Relaxed structures from a DFT study of these cases:
- tricarbonyl(trimethylenemethane)ruthenium adsorbed on a full inhibitor layer of acetic acid (bound by AcOH + OH* → C2H3O2* + H2O; 6.7 per nm²) on amorphous HfO2 with 6.7 OH per nm²
- the reaction [C2H3O2]* + Ru(tmm)(CO)3 → [C2H3O2]Ru(tmm)(CO)2* + CO (Ru(tmm)(CO)3 = tricarbonyl(trimethylenemethane)ruthenium) at a full inhibitor layer of acetic acid (bound by AcOH + OH* → C2H3O2* + H2O; 6.7 per nm²) on amorphous HfO2 with 6.7 OH per nm²
- the reaction Ru(tmm)(CO)3 → Ru(tmm)(CO)2* + CO (Ru(tmm)(CO)3 = tricarbonyl(trimethylenemethane)ruthenium) at a full inhibitor layer of acetic acid (bound by AcOH + OH* → C2H3O2* + H2O; 6.7 per nm²) on amorphous HfO2 with 6.7 OH per nm²
- tricarbonyl(trimethylenemethane)ruthenium adsorbed on a full inhibitor layer of acetic acid (bound by AcOH + OH* → C2H3O2* + H2O; 6.7 per nm²), less one molecule per cell, on amorphous HfO2 with 6.7 OH per nm²
- the reaction O-H* + Ru(tmm)(CO)3 → O-Ru(CO)3(tmm·H)* (Ru(tmm)(CO)3 = tricarbonyl(trimethylenemethane)ruthenium) at a full inhibitor layer of acetic acid (bound by AcOH + OH* → C2H3O2* + H2O; 6.7 per nm²), less one molecule per cell, on amorphous HfO2 with 6.7 OH per nm²
- the reaction [C2H3O2]* + Ru(tmm)(CO)3 → [C2H3O2]Ru(tmm)(CO)2* + CO (Ru(tmm)(CO)3 = tricarbonyl(trimethylenemethane)ruthenium) at a full inhibitor layer of acetic acid (bound by AcOH + OH* → C2H3O2* + H2O; 6.7 per nm²), less one molecule per cell, on amorphous HfO2 with 6.7 OH per nm²
- the reaction Ru(tmm)(CO)3 → Ru(tmm)(CO)2* + CO (Ru(tmm)(CO)3 = tricarbonyl(trimethylenemethane)ruthenium) at a full inhibitor layer of acetic acid (bound by AcOH + OH* → C2H3O2* + H2O; 6.7 per nm²), less one molecule per cell, on amorphous HfO2 with 6.7 OH per nm²

They can include metastable forms and reference structures, such as a clean host or a free molecule. Learned potentials proposed many of the starting structures, and made any amorphous part.

A slab (C22H36Hf28O73Ru), relaxed in r2SCAN+rVV10 with the first 49 atoms held:
160
Lattice="11.0452 0 0 -0.3012 10.8186 0 0 0 32.5" pbc="T T F"
H 3.936 6.808 6
O 4.147 7.473 6.655
H 0.503 1.544 7.021
H 2.618 3.776 7.005
O 1.034 0.885 7.479
O 1.971 3.436 7.627
H 6.892 8.544 7.691
O 1.544 9.102 7.869
O 9.528 8.735 8.066
Hf 3.057 7.979 8.209
H 4.377 10.627 8.22
O 2.018 6.307 8.3
O 4.565 9.685 8.312
O 6.901 8.257 8.61
Hf -0.088 9.996 8.559
O 10.165 4.413 8.75
Hf 2.333 1.742 8.914
O 4.261 1.958 8.916
Hf 1.026 4.792 8.981
H 6.879 6.044 8.958
O 9.872 0.572 9.287
O 6.962 5.309 9.578
O 7.571 2.533 9.751
Hf 8.725 8.243 9.782
O 1.72 0.124 9.932
Hf 5.617 9.168 10.042
O 1.548 3.061 10.13
Hf 8.717 4.309 10.109
O 3.958 7.954 10.117
Hf 5.618 2.347 10.356
O 9.403 6.454 10.389
O 10.53 9.066 10.431
O 5.564 0.263 10.567
Hf 8.797 1.012 10.78
O 7.66 9.826 10.836
O 0.983 5.385 10.872
O 5.046 4.194 10.951
O 6.887 7.56 10.973
O 9.74 2.813 11.216
Hf 6.206 5.764 11.69
O 1.466 8.172 11.661
Hf 0.733 10.249 11.7
Hf -0.152 6.857 11.828
Hf 0.517 3.438 11.92
O 7.726 4.499 11.956
O 4.279 2.079 12.061
O 6.846 1.814 12.203
Hf 3.387 7.977 12.179
O 5.192 9.052 12.168
O 9.964 0.152 12.208
O 0.988 1.48 12.326
O 4.177 6.11 12.336
O 10.294 5.022 12.571
O 2.809 10.174 12.558
Hf 5.182 0.302 12.673
Hf 4.024 4 12.701
O 9.399 8.085 12.788
Hf 7.401 8.682 12.772
O 2.129 3.856 13.3
O 6.778 6.819 13.458
O 6.675 10.448 13.516
Hf 7.379 3.126 13.662
O 5.634 4.107 13.745
O 0.412 9.863 13.695
Hf 10.674 1.022 13.915
O 0.446 6.823 13.895
O 10.901 3.082 14.16
O 3.035 8.137 14.223
O 8.746 1.686 14.253
O 4.286 0.462 14.549
Hf 10.256 5.093 14.537
Hf 2.223 10.065 14.648
O 8.269 4.643 14.793
Hf 10.155 8.598 14.893
O 7.933 8.713 14.869
O 1.481 1.111 15.039
Hf 7.886 0.088 15.248
Hf 1.712 3.102 15.196
O 6.503 1.821 15.308
O 3.53 5.582 15.331
O 9.596 10.543 15.283
Hf 7.443 6.666 15.378
O 9.452 6.73 15.402
Hf 1.914 6.828 15.355
O 0.892 4.956 15.68
O 1.051 8.633 15.81
O 3.628 2.961 15.953
O 5.668 7.757 16.053
O 5.735 9.981 16.142
Hf 4.863 1.337 16.298
O 6.263 5.182 16.533
C 5.477 8.838 16.66
O 3.005 10.504 16.689
Hf 3.943 4.815 17.041
H 8.366 3.071 17.085
O 9.683 8.684 17.075
O 0.903 2.738 17.198
C 6.571 4.157 17.229
O 8.108 0.45 17.364
O 2.52 6.59 17.44
O 7.934 7.318 17.435
O 5.6 3.417 17.57
H 8.587 4.75 17.637
H 0.683 0.068 17.718
C 2.77 0.24 17.748
C 7.948 3.871 17.702
C 8.906 8.057 17.824
O 6.05 0.932 18.08
O 0.4 6.569 18.103
H 4.046 8.157 18.062
C 4.947 8.766 18.056
O 3.36 1.235 18.198
C 1.367 3.287 18.226
O 2.403 4.029 18.204
H 1.182 9.419 18.196
C 7.262 0.663 18.285
C 1.217 10.501 18.313
C 1.575 6.636 18.395
H 4.774 9.741 18.499
H 5.689 8.209 18.633
H 7.894 3.511 18.732
O 4.765 5.74 18.731
C 9.105 8.186 19.309
H 1.099 10.814 19.349
H 10.826 2.513 19.431
C 0.706 3.071 19.545
H 9.895 8.901 19.525
H 6.958 6.58 19.561
C 7.716 0.585 19.707
H 9.384 7.21 19.708
H 8.8 0.553 19.779
C 2.071 6.778 19.802
H 8.178 8.492 19.793
C 5.259 5.344 19.856
H 2.829 7.559 19.872
H 0.513 4.033 20.023
H 2.546 5.844 20.111
H 1.396 2.521 20.187
H 6.999 10.495 20.151
H 7.3 1.418 20.271
O 4.814 4.346 20.441
C 6.382 6.177 20.393
H 1.236 7 20.463
H 4.072 1.512 20.681
H 5.958 7.013 20.959
H 7.009 5.605 21.072
H 5.389 0.62 21.615
C 4.647 1.409 21.596
H 2.596 3.115 21.923
O 8.371 3.067 22.035
C 7.224 3.219 22.108
Ru 5.378 3.414 22.335
C 4.109 1.855 22.837
C 3.222 2.969 22.795
C 5.525 4.937 23.421
H 2.863 3.391 23.724
C 5.087 1.94 23.899
H 5.855 1.178 23.951
O 5.604 5.83 24.147
H 4.776 2.346 24.854

A slab (C21H34Hf28O73Ru), relaxed in r2SCAN+rVV10 with the first 49 atoms held:
157
Lattice="11.0452 0 0 -0.3012 10.8186 0 0 0 32.5" pbc="T T F"
H 3.936 6.808 6
O 4.147 7.473 6.655
H 0.503 1.544 7.021
H 2.618 3.776 7.005
O 1.034 0.885 7.479
O 1.971 3.436 7.627
H 6.892 8.544 7.691
O 1.544 9.102 7.869
O 9.528 8.735 8.066
Hf 3.057 7.979 8.209
H 4.377 10.627 8.22
O 2.018 6.307 8.3
O 4.565 9.685 8.312
O 6.901 8.257 8.61
Hf -0.088 9.996 8.559
O 10.165 4.413 8.75
Hf 2.333 1.742 8.914
O 4.261 1.958 8.916
Hf 1.026 4.792 8.981
H 6.879 6.044 8.958
O 9.872 0.572 9.287
O 6.962 5.309 9.578
O 7.571 2.533 9.751
Hf 8.725 8.243 9.782
O 1.72 0.124 9.932
Hf 5.617 9.168 10.042
O 1.548 3.061 10.13
Hf 8.717 4.309 10.109
O 3.958 7.954 10.117
Hf 5.618 2.347 10.356
O 9.403 6.454 10.389
O 10.53 9.066 10.431
O 5.564 0.263 10.567
Hf 8.797 1.012 10.78
O 7.66 9.826 10.836
O 0.983 5.385 10.872
O 5.046 4.194 10.951
O 6.887 7.56 10.973
O 9.74 2.813 11.216
Hf 6.206 5.764 11.69
O 1.466 8.172 11.661
Hf 0.733 10.249 11.7
Hf -0.152 6.857 11.828
Hf 0.517 3.438 11.92
O 7.726 4.499 11.956
O 4.279 2.079 12.061
O 6.846 1.814 12.203
Hf 3.387 7.977 12.179
O 5.192 9.052 12.168
O 9.976 0.179 12.215
O 1.001 1.498 12.33
O 4.172 6.111 12.335
O 2.799 10.159 12.545
O 10.299 5.014 12.575
Hf 5.201 0.303 12.661
Hf 4.011 3.999 12.673
O 9.395 8.093 12.783
Hf 7.391 8.683 12.78
O 2.136 3.889 13.334
O 6.762 6.824 13.464
O 6.681 10.458 13.51
Hf 7.346 3.116 13.693
O 5.603 4.132 13.734
O 0.4 9.897 13.685
Hf 10.719 1.052 13.935
O 0.428 6.821 13.902
O 8.773 1.706 14.225
O -0.087 3.098 14.226
O 3.002 8.102 14.231
O 4.297 0.374 14.529
Hf 10.229 5.082 14.545
Hf 2.207 10.046 14.625
O 8.254 4.63 14.793
Hf 10.115 8.602 14.862
O 7.929 8.748 14.868
O 1.559 1.174 15.043
Hf 7.929 0.119 15.224
O 6.474 1.817 15.243
Hf 1.773 3.187 15.264
O 9.629 10.562 15.302
Hf 7.402 6.6 15.385
O 9.416 6.73 15.382
Hf 1.847 6.846 15.399
O 3.378 5.518 15.495
O 0.81 5.001 15.76
O 0.986 8.677 15.762
O 3.782 2.896 16.033
O 5.653 7.863 16.03
O 5.803 10.068 16.217
Hf 4.89 1.205 16.258
O 6.224 5.198 16.486
C 5.664 8.887 16.728
O 3.021 10.374 16.677
Hf 4.301 4.7 16.988
H 6.851 4.696 17.098
O 9.685 8.616 17.115
O 8.184 0.653 17.293
O 1.086 2.78 17.268
O 7.898 7.28 17.4
H 0.693 0.109 17.472
O 1.919 7.041 17.585
C 2.772 0.155 17.701
C 8.897 7.953 17.821
O 6.166 1.271 18.024
H 1.04 9.455 18.127
C 7.394 1.031 18.201
O 3.427 1.089 18.199
O 2.541 4.168 18.217
O 3.937 6.371 18.244
C 5.522 8.839 18.219
C 1.138 10.539 18.174
C 1.512 3.441 18.254
O 7.516 4.105 18.446
C 2.793 6.875 18.468
H 4.538 9.231 18.482
H 5.631 7.828 18.589
O 5.311 3.892 18.683
H 6.258 9.505 18.668
H 1.239 0.124 19.163
C 6.5 4.045 19.155
C 9.127 7.919 19.31
H 10.842 3.955 19.364
C 0.715 3.381 19.522
C 7.972 1.166 19.578
H 8.634 2.034 19.575
H 9.479 6.917 19.572
H 9.867 8.656 19.611
H 0.416 2.352 19.725
H 8.58 0.288 19.803
H 8.188 8.074 19.843
C 2.492 7.298 19.875
H 1.474 7.667 19.967
H 3.98 10.749 20.095
H 3.197 8.075 20.182
H 7.195 1.303 20.325
H 1.267 3.797 20.36
H 2.654 6.444 20.535
C 6.592 4.193 20.65
H 3.222 2.004 20.714
H 6.142 5.151 20.921
H 7.627 4.174 20.985
H 6.009 3.416 21.142
C 4.436 10.686 21.074
H 5.204 9.933 21.211
O 0.351 10.044 21.47
C 3.684 1.939 21.692
C 4.811 1.072 21.841
C 1.357 10.333 21.939
H 3.615 2.817 22.323
Ru 3.293 0.009 22.789
C 5.31 0.921 23.171
H 6.089 0.192 23.356
C 3.367 9.095 23.507
H 5.282 1.771 23.841
O 3.625 8.053 23.902
C 2.454 0.763 24.335
O 1.98 1.233 25.263

A slab (C21H34Hf28O73Ru), relaxed in r2SCAN+rVV10 with the first 49 atoms held:
157
Lattice="11.0452 0 0 -0.3012 10.8186 0 0 0 32.5" pbc="T T F"
H 3.936 6.808 6
O 4.147 7.473 6.655
H 0.503 1.544 7.021
H 2.618 3.776 7.005
O 1.034 0.885 7.479
O 1.971 3.436 7.627
H 6.892 8.544 7.691
O 1.544 9.102 7.869
O 9.528 8.735 8.066
Hf 3.057 7.979 8.209
H 4.377 10.627 8.22
O 2.018 6.307 8.3
O 4.565 9.685 8.312
O 6.901 8.257 8.61
Hf -0.088 9.996 8.559
O 10.165 4.413 8.75
Hf 2.333 1.742 8.914
O 4.261 1.958 8.916
Hf 1.026 4.792 8.981
H 6.879 6.044 8.958
O 9.872 0.572 9.287
O 6.962 5.309 9.578
O 7.571 2.533 9.751
Hf 8.725 8.243 9.782
O 1.72 0.124 9.932
Hf 5.617 9.168 10.042
O 1.548 3.061 10.13
Hf 8.717 4.309 10.109
O 3.958 7.954 10.117
Hf 5.618 2.347 10.356
O 9.403 6.454 10.389
O 10.53 9.066 10.431
O 5.564 0.263 10.567
Hf 8.797 1.012 10.78
O 7.66 9.826 10.836
O 0.983 5.385 10.872
O 5.046 4.194 10.951
O 6.887 7.56 10.973
O 9.74 2.813 11.216
Hf 6.206 5.764 11.69
O 1.466 8.172 11.661
Hf 0.733 10.249 11.7
Hf -0.152 6.857 11.828
Hf 0.517 3.438 11.92
O 7.726 4.499 11.956
O 4.279 2.079 12.061
O 6.846 1.814 12.203
Hf 3.387 7.977 12.179
O 5.192 9.052 12.168
O 9.977 0.179 12.214
O 1.002 1.497 12.333
O 4.171 6.111 12.333
O 2.797 10.158 12.543
O 10.299 5.013 12.575
Hf 5.203 0.304 12.659
Hf 4.011 3.999 12.675
O 9.393 8.093 12.785
Hf 7.39 8.682 12.781
O 2.136 3.889 13.334
O 6.758 6.826 13.468
O 6.681 10.457 13.511
Hf 7.349 3.121 13.691
O 5.608 4.139 13.728
O 0.398 9.895 13.685
Hf 10.718 1.049 13.935
O 0.428 6.82 13.901
O 8.773 1.707 14.222
O 10.957 3.095 14.226
O 3.001 8.104 14.229
O 4.291 0.377 14.522
Hf 10.234 5.083 14.545
Hf 2.207 10.041 14.625
O 8.259 4.632 14.791
Hf 10.116 8.603 14.863
O 7.925 8.745 14.872
O 1.558 1.165 15.051
Hf 7.926 0.123 15.225
O 6.474 1.824 15.24
Hf 1.771 3.177 15.262
O 9.624 10.561 15.3
Hf 7.407 6.606 15.389
O 9.42 6.73 15.383
Hf 1.849 6.846 15.4
O 3.397 5.549 15.49
O 0.82 4.998 15.756
O 0.984 8.675 15.763
O 3.786 2.913 16
O 5.664 7.871 16.086
Hf 4.883 1.209 16.242
O 5.804 10.08 16.219
O 6.234 5.196 16.478
O 3.041 10.327 16.677
C 5.675 8.91 16.76
Hf 4.308 4.708 16.974
H 6.861 4.691 17.088
O 9.687 8.617 17.118
O 8.183 0.675 17.29
O 1.094 2.782 17.271
O 7.917 7.261 17.414
O 1.921 7.033 17.584
C 2.804 0.13 17.693
H 0.717 0.179 17.698
C 8.916 7.935 17.826
O 6.16 1.281 18.021
O 3.431 1.119 18.117
H 1.066 9.421 18.077
C 7.39 1.053 18.196
O 2.561 4.164 18.212
O 3.949 6.381 18.231
C 1.537 3.431 18.258
C 5.578 8.899 18.257
C 1.211 10.485 18.252
O 7.524 4.107 18.449
C 2.809 6.891 18.458
H 5.521 7.888 18.64
H 6.468 9.398 18.647
H 4.72 9.494 18.578
O 5.317 3.903 18.675
C 6.503 4.076 19.152
C 9.185 7.873 19.309
H 1.142 10.763 19.304
H 10.866 3.876 19.4
H 8.706 2 19.549
C 0.765 3.341 19.54
H 9.688 6.923 19.513
C 7.97 1.195 19.573
H 9.833 8.69 19.62
H 0.516 2.299 19.745
H 8.495 0.275 19.838
C 2.531 7.344 19.859
H 1.536 7.772 19.949
H 8.253 7.872 19.874
H 4.982 1.439 20.236
H 3.283 8.078 20.158
H 7.207 1.424 20.312
H 1.315 3.779 20.37
H 2.642 6.486 20.525
H 3.464 2.357 20.641
C 6.582 4.296 20.639
H 6.254 5.321 20.836
C 4.116 1.526 20.879
H 7.6 4.176 21.003
H 5.896 3.633 21.165
H 5.109 10.048 21.282
C 3.555 0.345 21.452
C 4.207 10.179 21.87
H 1.783 1.372 22.168
C 2.475 0.562 22.364
H 3.86 9.31 22.416
H 1.779 10.54 22.922
Ru 4.489 1.251 23.077
C 6.374 1.553 23.089
O 7.509 1.713 23.076
C 3.978 3.027 23.557
O 3.649 4.101 23.779
C 4.389 0.466 24.824
O 3.996 10.789 25.85

A slab (C21H34Hf28O73Ru), relaxed in r2SCAN+rVV10 with the first 49 atoms held:
157
Lattice="11.0452 0 0 -0.3012 10.8186 0 0 0 32.5" pbc="T T F"
H 3.936 6.808 6
O 4.147 7.473 6.655
H 0.503 1.544 7.021
H 2.618 3.776 7.005
O 1.034 0.885 7.479
O 1.971 3.436 7.627
H 6.892 8.544 7.691
O 1.544 9.102 7.869
O 9.528 8.735 8.066
Hf 3.057 7.979 8.209
H 4.377 10.627 8.22
O 2.018 6.307 8.3
O 4.565 9.685 8.312
O 6.901 8.257 8.61
Hf -0.088 9.996 8.559
O 10.165 4.413 8.75
Hf 2.333 1.742 8.914
O 4.261 1.958 8.916
Hf 1.026 4.792 8.981
H 6.879 6.044 8.958
O 9.872 0.572 9.287
O 6.962 5.309 9.578
O 7.571 2.533 9.751
Hf 8.725 8.243 9.782
O 1.72 0.124 9.932
Hf 5.617 9.168 10.042
O 1.548 3.061 10.13
Hf 8.717 4.309 10.109
O 3.958 7.954 10.117
Hf 5.618 2.347 10.356
O 9.403 6.454 10.389
O 10.53 9.066 10.431
O 5.564 0.263 10.567
Hf 8.797 1.012 10.78
O 7.66 9.826 10.836
O 0.983 5.385 10.872
O 5.046 4.194 10.951
O 6.887 7.56 10.973
O 9.74 2.813 11.216
Hf 6.206 5.764 11.69
O 1.466 8.172 11.661
Hf 0.733 10.249 11.7
Hf -0.152 6.857 11.828
Hf 0.517 3.438 11.92
O 7.726 4.499 11.956
O 4.279 2.079 12.061
O 6.846 1.814 12.203
Hf 3.387 7.977 12.179
O 5.192 9.052 12.168
O 9.976 0.18 12.215
O 1.002 1.498 12.332
O 4.171 6.111 12.334
O 2.797 10.158 12.543
O 10.299 5.013 12.574
Hf 5.205 0.304 12.661
Hf 4.01 3.999 12.671
O 9.394 8.094 12.784
Hf 7.391 8.683 12.781
O 2.136 3.891 13.336
O 6.758 6.826 13.467
O 6.682 10.458 13.513
Hf 7.346 3.118 13.693
O 5.604 4.134 13.727
O 0.398 9.897 13.685
Hf 10.718 1.051 13.936
O 0.43 6.819 13.9
O 8.773 1.707 14.227
O -0.086 3.097 14.227
O 3.003 8.101 14.231
O 4.292 0.376 14.524
Hf 10.231 5.082 14.544
Hf 2.207 10.042 14.622
O 8.256 4.63 14.791
Hf 10.114 8.603 14.863
O 7.925 8.746 14.872
O 1.558 1.171 15.047
Hf 7.926 0.122 15.229
O 6.471 1.819 15.24
Hf 1.774 3.182 15.263
O 9.626 10.562 15.303
Hf 7.403 6.605 15.387
O 9.417 6.73 15.378
Hf 1.848 6.845 15.401
O 3.384 5.529 15.51
O 0.813 5.001 15.76
O 0.984 8.674 15.76
O 3.783 2.902 16.036
O 5.665 7.863 16.083
O 5.799 10.072 16.217
Hf 4.886 1.204 16.252
O 6.218 5.189 16.455
O 3.027 10.352 16.672
C 5.676 8.902 16.759
Hf 4.304 4.702 16.997
H 6.855 4.656 17.03
O 9.685 8.613 17.113
O 8.173 0.654 17.301
O 1.101 2.794 17.268
O 7.919 7.253 17.414
H 0.696 0.172 17.543
O 1.926 7.048 17.588
C 2.778 0.134 17.694
C 8.917 7.93 17.824
O 6.151 1.276 18.019
H 1.013 9.444 18.048
C 7.374 1.022 18.207
O 3.427 1.08 18.178
O 2.554 4.166 18.246
O 3.946 6.381 18.247
C 1.149 10.515 18.181
C 1.509 3.46 18.259
O 7.557 4.059 18.348
C 5.584 8.886 18.255
C 2.813 6.911 18.464
H 5.537 7.874 18.634
H 6.466 9.395 18.649
H 4.719 9.471 18.576
O 5.359 3.936 18.692
C 6.573 4.073 19.103
H 1.297 0.028 19.206
H 10.824 4.042 19.304
C 9.194 7.875 19.306
C 0.664 3.427 19.496
H 9.799 6.983 19.492
C 7.93 1.127 19.596
H 8.558 2.02 19.636
H 9.76 8.748 19.628
H 0.311 2.412 19.677
H 8.571 0.269 19.801
C 2.53 7.37 19.862
H 8.271 7.771 19.874
H 1.644 7.998 19.908
H 3.293 2.203 20.217
H 7.135 1.206 20.334
H 3.398 7.89 20.268
H 1.199 3.811 20.361
H 3.541 10.654 20.376
H 2.377 6.477 20.473
C 6.746 4.283 20.584
H 7.794 4.431 20.836
H 6.162 5.156 20.885
H 6.345 3.428 21.128
C 3.711 2.346 21.204
C 4.276 0.009 21.353
O 0.209 0.27 21.496
H 3.835 3.372 21.53
C 4.607 1.355 21.707
H 4.553 10.017 21.782
C 1.213 0.542 21.982
Ru 2.874 0.994 22.802
C 5.035 1.536 23.06
H 5.188 2.543 23.429
H 5.626 0.761 23.531
C 2.169 2.39 23.903
C 2.546 10.409 24.104
O 1.779 3.255 24.542
O 2.569 9.563 24.873

A slab (C14H28Hf28O70), relaxed in r2SCAN+rVV10 with the first 49 atoms held:
140
Lattice="11.0452 0 0 -0.3012 10.8186 0 0 0 30" pbc="T T F"
H 3.936 6.808 6
O 4.147 7.473 6.655
H 0.503 1.544 7.021
H 2.618 3.776 7.005
O 1.034 0.885 7.479
O 1.971 3.436 7.627
H 6.892 8.544 7.691
O 1.544 9.102 7.87
O 9.528 8.735 8.066
Hf 3.057 7.979 8.209
H 4.377 10.627 8.22
O 2.018 6.307 8.3
O 4.565 9.685 8.312
O 6.901 8.257 8.61
Hf -0.088 9.996 8.559
O 10.165 4.413 8.75
Hf 2.333 1.742 8.914
O 4.261 1.958 8.916
Hf 1.026 4.792 8.981
H 6.879 6.044 8.958
O 9.872 0.572 9.287
O 6.962 5.309 9.578
O 7.571 2.533 9.751
Hf 8.725 8.243 9.782
O 1.72 0.124 9.932
Hf 5.617 9.168 10.042
O 1.548 3.061 10.13
Hf 8.717 4.309 10.109
O 3.958 7.954 10.117
Hf 5.618 2.347 10.356
O 9.403 6.454 10.389
O 10.53 9.066 10.431
O 5.564 0.263 10.567
Hf 8.797 1.012 10.78
O 7.66 9.826 10.836
O 0.983 5.385 10.872
O 5.046 4.194 10.951
O 6.887 7.56 10.973
O 9.74 2.813 11.216
Hf 6.206 5.764 11.69
O 1.466 8.172 11.661
Hf 0.733 10.249 11.7
Hf -0.152 6.857 11.828
Hf 0.517 3.438 11.92
O 7.726 4.499 11.956
O 4.279 2.079 12.061
O 6.846 1.814 12.203
Hf 3.387 7.977 12.179
O 5.192 9.052 12.168
O 9.976 0.176 12.213
O 1.001 1.496 12.327
O 4.173 6.111 12.334
O 2.801 10.161 12.547
O 10.298 5.015 12.573
Hf 5.199 0.302 12.662
Hf 4.013 4 12.678
O 9.395 8.092 12.784
Hf 7.391 8.68 12.781
O 2.134 3.882 13.324
O 6.76 6.822 13.47
O 6.682 10.456 13.508
Hf 7.349 3.116 13.693
O 5.605 4.131 13.743
O 0.403 9.894 13.685
Hf 10.72 1.049 13.932
O 0.429 6.821 13.899
O 8.775 1.706 14.222
O 10.956 3.097 14.221
O 3.006 8.105 14.229
O 4.303 0.373 14.533
Hf 10.231 5.081 14.543
Hf 2.21 10.049 14.63
O 8.256 4.631 14.793
Hf 10.119 8.604 14.86
O 7.929 8.743 14.87
O 1.558 1.169 15.037
Hf 7.929 0.119 15.22
O 6.482 1.819 15.25
Hf 1.771 3.182 15.256
O 9.628 10.56 15.294
O 3.383 5.517 15.433
Hf 7.411 6.602 15.391
O 9.423 6.73 15.384
Hf 1.851 6.846 15.388
O 0.814 4.998 15.755
O 0.989 8.675 15.762
O 3.778 2.887 15.997
O 5.664 7.865 16.063
O 5.807 10.072 16.215
Hf 4.896 1.203 16.264
O 6.249 5.209 16.528
C 5.676 8.898 16.747
O 3.035 10.364 16.682
Hf 4.306 4.699 16.928
O 9.697 8.622 17.114
H 6.84 4.761 17.21
O 8.21 0.631 17.289
O 1.076 2.748 17.258
O 7.921 7.273 17.41
O 1.952 7.04 17.57
H 0.73 0.15 17.656
C 2.817 0.136 17.73
C 8.918 7.95 17.823
O 6.193 1.241 18.03
O 2.519 4.2 18.121
H 1.088 9.42 18.107
C 7.416 0.988 18.204
O 3.47 1.085 18.197
C 1.538 3.415 18.224
O 3.972 6.357 18.209
C 5.575 8.874 18.242
C 1.211 10.491 18.257
C 2.831 6.864 18.445
O 5.206 3.773 18.603
O 7.401 4.147 18.633
H 5.545 7.859 18.616
H 4.698 9.442 18.561
H 6.446 9.396 18.643
C 6.331 3.92 19.213
C 9.17 7.909 19.309
H 1.097 10.798 19.295
H 9.65 6.954 19.537
C 7.992 1.098 19.585
H 8.507 2.06 19.647
H 0.333 2.354 19.634
C 0.852 3.306 19.551
H 0.103 4.102 19.602
H 9.827 8.721 19.615
H 8.728 0.309 19.739
C 2.54 7.261 19.86
H 1.569 7.741 19.945
H 8.229 7.932 19.86
H 3.328 7.922 20.224
H 7.213 1.064 20.342
H 1.564 3.442 20.362
H 2.569 6.358 20.474
C 6.25 3.833 20.714
H 5.669 2.958 21.003
H 5.704 4.71 21.071
H 7.238 3.814 21.168
